Relaxed surfaces of GeIrO4 (Cmmm)

Miller indices refer to the conventional cell with roughly a = 6.3 Å, b = 6.3 Å, c = 3.0 Å. A slab's termination, or an adsorbate's site, needn't be the most stable one. Unless it was free, the lattice is the bulk crystal's, which may come from another functional.

A (010) slab (6 Ge, 6 Ir and 24 O atoms), relaxed in r2SCAN:
36
Lattice="3.0334 0 0 0 12.6809 0 0 0 23.1524" pbc="T T F"
O 0 6.332 7.139
O 0 12.673 7.139
O 1.517 2.02 8.246
O 1.517 8.36 8.246
Ir 1.517 0.005 8.328
O 1.517 4.329 8.266
Ir 1.517 6.345 8.328
O 1.517 10.67 8.266
Ge 0 3.174 8.527
Ge 0 9.514 8.527
O 0 0.01 9.66
O 0 6.35 9.66
O 0 3.158 10.298
O 0 9.499 10.298
Ge 0 0 11.576
O 1.517 1.182 11.585
Ir 1.517 3.17 11.576
O 1.517 5.158 11.567
Ge 0 6.34 11.576
O 1.517 7.522 11.585
Ir 1.517 9.511 11.576
O 1.517 11.499 11.567
O 0 3.182 12.855
O 0 9.523 12.855
O 0 6.33 13.492
O 0 12.671 13.492
Ge 0 3.167 14.626
Ge 0 9.507 14.626
Ir 1.517 6.336 14.825
Ir 1.517 12.676 14.825
O 1.517 2.011 14.886
O 1.517 4.321 14.906
O 1.517 8.352 14.886
O 1.517 10.661 14.906
O 0 0.008 16.013
O 0 6.349 16.013

A (010) slab with O added as an adsorbate (12 Ge, 12 Ir and 49 O atoms, net moment 0.6 μB), relaxed in r2SCAN with the first 44 atoms held:
73
Lattice="6.0667 0 0 0 12.6809 0 0 0 23.1524" pbc="T T F"
O 0 6.332 5.889
O 3.033 6.332 5.889
O 0 12.673 5.889
O 3.033 12.673 5.889
O 1.517 2.02 6.996
O 4.55 2.02 6.996
O 1.517 4.329 7.016
O 4.55 4.329 7.016
O 1.517 8.36 6.996
O 4.55 8.36 6.996
O 1.517 10.67 7.016
O 4.55 10.67 7.016
Ir 1.517 0.005 7.078
Ir 4.55 0.005 7.078
Ir 1.517 6.345 7.078
Ir 4.55 6.345 7.078
Ge 0 3.174 7.277
Ge 3.033 3.174 7.277
Ge 0 9.514 7.277
Ge 3.033 9.514 7.277
O 0 0.01 8.41
O 3.033 0.01 8.41
O 0 6.35 8.41
O 3.033 6.35 8.41
O 0 3.158 9.048
O 3.033 3.158 9.048
O 0 9.499 9.048
O 3.033 9.499 9.048
Ge 0 0 10.326
Ge 3.033 0 10.326
O 1.517 1.182 10.335
O 4.55 1.182 10.335
Ir 1.517 3.17 10.326
Ir 4.55 3.17 10.326
O 1.517 5.158 10.317
O 4.55 5.158 10.317
Ge 0 6.34 10.326
Ge 3.033 6.34 10.326
O 1.517 7.522 10.335
O 4.55 7.522 10.335
Ir 1.517 9.511 10.326
Ir 4.55 9.511 10.326
O 1.517 11.499 10.317
O 4.55 11.499 10.317
O 0 3.193 11.539
O 3.033 3.182 11.631
O 0 9.517 11.61
O 3.033 9.526 11.607
O 3.033 6.348 12.238
O 0 6.377 12.216
O 0 12.579 12.212
O 3.033 12.647 12.234
Ge 0 3.166 13.32
Ge 0 9.511 13.387
Ge 3.033 9.505 13.383
Ir 1.489 0.009 13.545
Ir 4.577 0.009 13.545
O 1.442 1.985 13.457
O 4.625 1.985 13.457
O 1.451 4.329 13.523
O 4.615 4.329 13.523
Ge 3.033 3.155 13.552
Ir 1.49 6.322 13.552
Ir 4.577 6.322 13.552
O 1.516 8.35 13.645
O 4.551 8.35 13.645
O 1.52 10.662 13.677
O 4.547 10.662 13.677
O 3.033 0.096 14.677
O 3.033 6.297 14.685
O 0 0 14.78
O 0 6.363 14.783
O 3.033 3.034 15.333

A (010) slab with O2H added as an adsorbate (12 Ge, 1 H, 12 Ir and 50 O atoms, net moment 0.3 μB), relaxed in r2SCAN with the first 44 atoms held:
75
Lattice="6.0667 0 0 0 12.6809 0 0 0 23.1524" pbc="T T F"
O 0 6.332 5.889
O 3.033 6.332 5.889
O 0 12.673 5.889
O 3.033 12.673 5.889
O 1.517 2.02 6.996
O 4.55 2.02 6.996
O 1.517 4.329 7.016
O 4.55 4.329 7.016
O 1.517 8.36 6.996
O 4.55 8.36 6.996
O 1.517 10.67 7.016
O 4.55 10.67 7.016
Ir 1.517 0.005 7.078
Ir 4.55 0.005 7.078
Ir 1.517 6.345 7.078
Ir 4.55 6.345 7.078
Ge 0 3.174 7.277
Ge 3.033 3.174 7.277
Ge 0 9.514 7.277
Ge 3.033 9.514 7.277
O 0 0.01 8.41
O 3.033 0.01 8.41
O 0 6.35 8.41
O 3.033 6.35 8.41
O 0 3.158 9.048
O 3.033 3.158 9.048
O 0 9.499 9.048
O 3.033 9.499 9.048
Ge 0 0 10.326
Ge 3.033 0 10.326
O 1.517 1.182 10.335
O 4.55 1.182 10.335
Ir 1.517 3.17 10.326
Ir 4.55 3.17 10.326
O 1.517 5.158 10.317
O 4.55 5.158 10.317
Ge 0 6.34 10.326
Ge 3.033 6.34 10.326
O 1.517 7.522 10.335
O 4.55 7.522 10.335
Ir 1.517 9.511 10.326
Ir 4.55 9.511 10.326
O 1.517 11.499 10.317
O 4.55 11.499 10.317
O 6.063 3.188 11.541
O 3.037 3.182 11.626
O 0 9.523 11.609
O 3.033 9.525 11.608
O 3.034 6.348 12.239
O 6.064 6.375 12.215
O 3.04 12.641 12.238
O 6.065 12.603 12.214
Ge 0.005 3.165 13.325
O 1.457 1.986 13.428
Ge 0 9.506 13.384
Ge 3.034 9.507 13.384
Ir 1.494 0.004 13.54
O 4.624 1.997 13.497
Ge 3.023 3.161 13.537
O 1.451 4.334 13.489
O 4.613 4.324 13.542
Ir 4.58 0.011 13.554
Ir 1.489 6.323 13.551
Ir 4.575 6.318 13.556
O 1.514 8.35 13.646
O 4.552 8.349 13.644
O 1.515 10.662 13.676
O 4.554 10.663 13.676
O 3.033 0.067 14.692
O 3.03 6.306 14.686
O 0.01 0.024 14.788
O 0 6.363 14.784
O 3.082 3.135 15.361
O 1.775 2.997 15.943
H 1.796 2.064 16.206
